Relaxed structures: Pnma LaAsTe(100) on P-62m CaAgAs(10-10)

2 cells of LaAsTe(100) on 3 of CaAgAs(10-10), with [010] along [0001]; the film is strained by +4.0% and +1.9% in the plane and −2.3% along its normal. The learned potential PET-MAD placed the film on the substrate, for up to three pairs of terminations. DFT then relaxed up to 6 Å on each side of the interface, with the rest of the substrate held and the rest of the film rigid, and the same atoms of each slab alone.

The interface (36 Ag, 60 As, 36 Ca, 24 La and 24 Te atoms), relaxed in r2SCAN+rVV10:
180
Lattice="4.2642 0 0 0 21.5411 0 0 0 60.48" pbc="T T F"
Ca 4.262 1.94 6.592
Ca 4.262 9.12 6.592
Ca 4.262 16.301 6.592
As 2.13 0.12 6.981
As 2.13 7.3 6.981
As 2.13 14.481 6.981
Ag 2.128 4.766 7.721
Ag 2.128 11.946 7.721
Ag 2.128 19.126 7.721
As 4.262 3.612 9.01
Ca 4.262 6.623 9.015
As 4.262 10.793 9.01
Ca 4.262 13.804 9.015
As 4.262 17.973 9.01
Ca 4.262 20.984 9.015
Ag 2.131 1.835 9.088
Ag 2.131 9.016 9.088
Ag 2.131 16.196 9.088
Ag 2.132 4.492 10.63
Ag 2.132 11.672 10.63
Ag 2.132 18.852 10.63
As 2.131 0.01 11.151
As 2.131 7.19 11.151
As 2.131 14.371 11.151
Ca 0 2.104 11.618
Ca 0 9.285 11.618
Ca 0 16.465 11.618
Ca 0 5.695 12.69
Ca 0 12.875 12.69
Ca 0 20.055 12.69
As 2.132 3.59 13.191
As 2.132 10.771 13.191
As 2.132 17.951 13.191
Ag 2.132 0.896 13.712
Ag 2.132 8.076 13.712
Ag 2.132 15.257 13.712
As 0 0 15.263
Ca 0 2.971 15.263
Ag 2.132 5.388 15.263
As 0 7.18 15.263
Ca 0 10.152 15.263
Ag 2.132 12.569 15.263
As 0 14.361 15.263
Ca 0 17.332 15.263
Ag 2.132 19.749 15.263
Ag 2.132 0.896 16.815
Ag 2.132 8.076 16.815
Ag 2.132 15.257 16.815
As 2.132 3.59 17.336
As 2.132 10.771 17.336
As 2.132 17.951 17.336
Ca 0 5.695 17.837
Ca 0 12.875 17.837
Ca 0 20.055 17.837
Ca 0 2.104 18.908
Ca 0 9.285 18.908
Ca 0 16.465 18.908
As 2.132 0 19.409
As 2.132 7.18 19.409
As 2.132 14.361 19.409
Ag 2.132 4.486 19.93
Ag 2.132 11.667 19.93
Ag 2.132 18.847 19.93
Ag 2.132 1.798 21.482
As 0 3.59 21.482
Ca 0 6.562 21.482
Ag 2.132 8.979 21.482
As 0 10.771 21.482
Ca 0 13.742 21.482
Ag 2.132 16.159 21.482
As 0 17.951 21.482
Ca 0 20.922 21.482
Ag 2.132 4.486 23.034
Ag 2.132 11.667 23.034
Ag 2.132 18.847 23.034
As 2.132 0 23.555
As 2.132 7.18 23.555
As 2.132 14.361 23.555
Ca 0 2.104 24.055
Ca 0 9.285 24.055
Ca 0 16.465 24.055
Ca 0 5.675 25.106
Ca 0 20.055 25.141
Ca 0 12.879 25.197
As 2.132 3.589 25.538
As 2.132 17.939 25.605
As 2.132 10.768 25.714
Ag 2.132 0.841 26.129
Ag 2.132 8.04 26.096
Ag 2.132 15.252 26.162
Ca 0 2.933 27.549
Ag 2.132 5.399 27.628
As 0 7.1 27.738
Ca 0.001 17.41 27.698
Ag 2.133 19.743 27.732
Ca 0 10.081 27.776
Ag 2.132 12.576 27.816
As 0 14.309 27.843
As 0.001 21.459 27.758
Ag 2.132 8.085 29.002
Ag 2.132 0.832 29.139
Ag 2.132 15.367 29.157
As 2.132 3.514 29.414
As 2.133 18.024 29.738
As 2.132 10.582 29.782
Ca 4.263 5.911 30.665
La 0 12.643 30.76
Ca 0.002 19.983 30.767
La 0 2.375 31.232
Ca 0 16.652 31.187
As 2.134 0.123 32.156
As 2.132 10.618 32.232
Te 2.132 14.68 32.189
Te 2.131 4.479 32.568
As 0 11.487 33.392
As 4.262 0.602 33.465
Te 4.263 7.44 33.554
Te 4.263 18.188 33.716
La 4.263 14.842 34.788
La 4.263 4.177 34.868
La 2.131 9.326 35.036
La 2.131 20.229 35.036
Te 2.131 12.736 36.036
Te 2.13 1.975 36.082
As 2.131 6.233 36.119
As 2.131 16.959 36.083
As 4.262 5.421 37.527
As 4.262 16.192 37.527
Te 4.263 9.518 37.557
Te 4.263 20.289 37.557
La 4.262 2.038 38.55
La 4.262 12.808 38.55
La 2.129 7.429 38.955
La 2.129 18.199 38.955
Te 2.132 4.129 39.946
Te 2.132 14.9 39.946
As 2.13 0.035 39.981
As 2.13 10.806 39.981
As 0.001 0.819 41.388
Te 0 7.493 41.417
As 0.001 11.59 41.388
Te 0 18.263 41.417
La 0.001 4.202 42.411
La 0.001 14.972 42.411
La 2.134 9.582 42.812
La 2.134 20.352 42.812
Te 2.132 2.111 43.806
As 2.132 6.205 43.84
Te 2.132 12.881 43.806
As 2.132 16.975 43.84
As 4.262 5.421 45.246
As 4.262 16.192 45.246
Te 4.263 9.518 45.277
Te 4.263 20.289 45.277
La 4.262 2.038 46.27
La 4.262 12.808 46.27
La 2.129 7.429 46.674
La 2.129 18.199 46.674
As 2.13 0.035 47.7
Te 2.132 4.129 47.665
As 2.13 10.806 47.7
Te 2.132 14.9 47.665
As 4.258 0.853 49.095
As 4.258 11.624 49.095
Te 4.263 7.501 49.161
Te 4.263 18.272 49.161
La 0.006 4.022 50.166
La 0.006 14.793 50.166
La 2.129 9.68 50.49
La 2.129 20.451 50.49
Te 2.138 2.04 51.447
As 2.125 6.228 51.445
Te 2.138 12.81 51.447
As 2.125 16.999 51.445
As 4.262 5.544 52.887
As 4.262 16.315 52.887
Te 4.258 9.653 53.129
Te 4.258 20.424 53.129
La 2.125 7.522 53.924
La 2.125 18.293 53.924

The strained slab of Pnma LaAsTe(100) alone (24 As, 24 La and 24 Te atoms), relaxed in r2SCAN+rVV10:
72
Lattice="4.2642 0 0 0 21.5411 0 0 0 35.84" pbc="T T F"
La 0.001 1.989 6.603
La 0.001 12.759 6.603
Te 2.133 4.113 7.415
Te 2.133 14.884 7.415
As 2.133 0.011 7.675
As 2.133 10.782 7.675
Te 0.005 7.304 9.096
Te 0.005 18.074 9.096
As 0.005 0.739 9.183
As 0.005 11.509 9.183
La 0.001 4.195 10.022
La 0.001 14.966 10.022
La 2.136 9.254 10.407
La 2.136 20.024 10.407
Te 2.133 1.951 11.298
Te 2.133 12.722 11.298
As 2.131 6.131 11.403
As 2.131 16.902 11.403
As 0.003 5.313 12.835
As 0.003 16.083 12.835
Te 0.004 9.41 12.865
Te 0.004 20.18 12.865
La 0.003 1.929 13.858
La 0.003 12.7 13.858
La 2.134 7.32 14.263
La 2.134 18.091 14.263
Te 2.137 4.021 15.254
As 2.135 10.697 15.289
Te 2.137 14.791 15.254
As 2.135 21.468 15.289
As 0.006 0.711 16.696
Te 0.005 7.384 16.724
As 0.006 11.481 16.696
Te 0.005 18.155 16.724
La 0.006 4.093 17.719
La 0.006 14.864 17.719
La 2.139 9.473 18.12
La 2.139 20.244 18.12
Te 2.137 2.002 19.114
As 2.137 6.096 19.148
Te 2.137 12.773 19.114
As 2.137 16.867 19.148
As 0.003 5.313 20.554
Te 0.004 9.41 20.584
As 0.003 16.083 20.554
Te 0.004 20.18 20.584
La 0.003 1.929 21.577
La 0.003 12.7 21.577
La 2.134 7.32 21.982
La 2.134 18.091 21.982
Te 2.137 4.021 22.973
As 2.135 10.697 23.008
Te 2.137 14.791 22.973
As 2.135 21.468 23.008
As 4.263 0.745 24.403
As 4.263 11.515 24.403
Te 0.003 7.393 24.469
Te 0.003 18.163 24.469
La 0.011 3.914 25.474
La 0.011 14.685 25.474
La 2.134 9.572 25.798
La 2.134 20.342 25.798
Te 2.143 1.931 26.755
As 2.13 6.12 26.753
Te 2.143 12.702 26.755
As 2.13 16.89 26.753
As 0.003 5.436 28.195
As 0.003 16.206 28.195
Te 4.263 9.545 28.437
Te 4.263 20.315 28.437
La 2.13 7.414 29.232
La 2.13 18.184 29.232

The interface (36 Ag, 60 As, 36 Ca, 24 La and 24 Te atoms), relaxed in r2SCAN+rVV10:
180
Lattice="4.2642 0 0 0 21.5411 0 0 0 61.44" pbc="T T F"
Ag 2.128 1.228 6.77
Ag 2.128 8.409 6.77
Ag 2.128 15.589 6.77
As 2.134 3.754 6.999
As 2.134 10.934 6.999
As 2.134 18.115 6.999
Ca 0.002 5.638 7.366
Ca 0.002 12.818 7.366
Ca 0.002 19.998 7.366
Ca 4.261 2.271 8.596
Ca 4.261 9.451 8.596
Ca 4.261 16.632 8.596
As 2.131 7.157 9.041
As 2.131 14.337 9.041
As 2.131 21.518 9.041
Ag 2.128 4.495 9.594
Ag 2.128 11.676 9.594
Ag 2.128 18.856 9.594
Ag 2.133 1.818 11.12
Ca 4.263 6.577 11.1
Ag 2.133 8.998 11.12
Ca 4.263 13.757 11.1
Ag 2.133 16.179 11.12
Ca 4.263 20.938 11.1
As 4.264 3.614 11.175
As 4.264 10.794 11.175
As 4.264 17.974 11.175
Ag 2.132 4.486 12.649
Ag 2.132 11.667 12.649
Ag 2.132 18.847 12.649
As 2.132 0 13.171
As 2.132 7.18 13.171
As 2.132 14.361 13.171
Ca 0 2.104 13.671
Ca 0 9.285 13.671
Ca 0 16.465 13.671
Ca 0 5.695 14.743
Ca 0 12.875 14.743
Ca 0 20.055 14.743
As 2.132 3.59 15.243
As 2.132 10.771 15.243
As 2.132 17.951 15.243
Ag 2.132 0.896 15.764
Ag 2.132 8.076 15.764
Ag 2.132 15.257 15.764
As 0 0 17.316
Ca 0 2.971 17.316
Ag 2.132 5.388 17.316
As 0 7.18 17.316
Ca 0 10.152 17.316
Ag 2.132 12.569 17.316
As 0 14.361 17.316
Ca 0 17.332 17.316
Ag 2.132 19.749 17.316
Ag 2.132 0.896 18.868
Ag 2.132 8.076 18.868
Ag 2.132 15.257 18.868
As 2.132 3.59 19.389
As 2.132 10.771 19.389
As 2.132 17.951 19.389
Ca 0 5.695 19.889
Ca 0 12.875 19.889
Ca 0 20.055 19.889
Ca 0 2.104 20.961
Ca 0 9.285 20.961
Ca 0 16.465 20.961
As 2.132 0 21.462
As 2.132 7.18 21.462
As 2.132 14.361 21.462
Ag 2.132 4.486 21.983
Ag 2.132 11.667 21.983
Ag 2.132 18.847 21.983
Ag 2.132 1.798 23.534
As 0 3.59 23.534
Ca 0 6.562 23.534
Ag 2.132 8.979 23.534
As 0 10.771 23.534
Ca 0 13.742 23.534
Ag 2.132 16.159 23.534
As 0 17.951 23.534
Ca 0 20.922 23.534
Ag 2.132 4.486 25.086
Ag 2.132 11.667 25.086
Ag 2.132 18.847 25.086
As 2.132 21.531 25.528
As 2.131 7.226 25.61
As 2.131 14.327 25.633
Ca 0 2.021 26.106
Ca 4.263 16.449 26.12
Ca 4.263 9.306 26.229
Ca 4.263 5.599 26.991
Ca 4.263 20.127 27.11
Ca 4.262 12.886 27.296
As 2.132 3.42 27.632
As 2.131 17.999 27.652
As 2.13 10.75 28.065
Ag 2.131 0.871 28.162
Ag 2.128 15.395 28.187
Ag 2.13 8.096 28.256
Ag 2.129 5.421 29.1
Ag 2.131 20.017 29.496
As 4.262 6.97 29.609
Ca 4.262 17.76 29.636
Ag 2.129 12.907 29.659
As 4.26 14.65 29.7
As 4.263 21.52 29.704
Ca 4.263 2.803 29.913
Ca 4.261 9.895 30.186
La 2.122 15.682 31.884
La 2.128 6.246 31.953
Te 4.253 18.051 32.69
As 4.258 3.947 32.871
Te 4.259 8.296 33.106
As 4.239 14.102 33.346
As 2.124 4.48 34.389
Te 2.125 0.152 34.464
Te 2.127 10.963 34.587
As 2.161 15.02 34.748
La 2.119 18.535 35.364
La 2.126 7.82 35.552
La 4.257 2.166 35.728
La 4.262 12.865 35.984
Te 4.257 5.535 36.722
Te 4.245 16.401 36.769
As 4.251 20.526 36.818
As 4.259 9.763 36.87
Te 2.125 2.277 38.313
As 2.124 8.951 38.282
Te 2.125 13.048 38.313
As 2.124 19.722 38.282
La 2.123 5.568 39.306
La 2.123 16.338 39.306
La 4.255 0.188 39.71
La 4.255 10.958 39.71
As 4.256 3.565 40.736
Te 4.258 7.659 40.701
As 4.256 14.335 40.736
Te 4.258 18.429 40.701
As 2.127 4.349 42.143
As 2.127 15.119 42.143
Te 2.126 0.252 42.172
Te 2.126 11.022 42.172
La 2.127 7.731 43.166
La 2.127 18.502 43.166
La 4.26 2.341 43.567
La 4.26 13.111 43.567
Te 4.258 5.641 44.561
As 4.258 9.735 44.595
Te 4.258 16.411 44.561
As 4.258 20.505 44.595
Te 2.125 2.277 46.032
As 2.124 8.951 46.001
Te 2.125 13.048 46.032
As 2.124 19.722 46.001
La 2.123 5.568 47.025
La 2.123 16.338 47.025
La 4.255 0.188 47.429
La 4.255 10.958 47.429
Te 4.258 7.659 48.42
Te 4.258 18.429 48.42
As 4.256 3.565 48.456
As 4.256 14.335 48.456
As 2.119 4.383 49.85
As 2.119 15.153 49.85
Te 2.124 0.26 49.917
Te 2.124 11.031 49.917
La 2.132 7.552 50.921
La 2.132 18.323 50.921
La 4.255 2.439 51.245
La 4.255 13.21 51.245
Te 0 5.569 52.203
As 4.251 9.758 52.2
Te 0 16.34 52.203
As 4.251 20.529 52.2
As 2.124 9.074 53.642
As 2.124 19.844 53.642
Te 2.12 2.412 53.885
Te 2.12 13.183 53.885
La 4.251 0.281 54.68
La 4.251 11.052 54.68
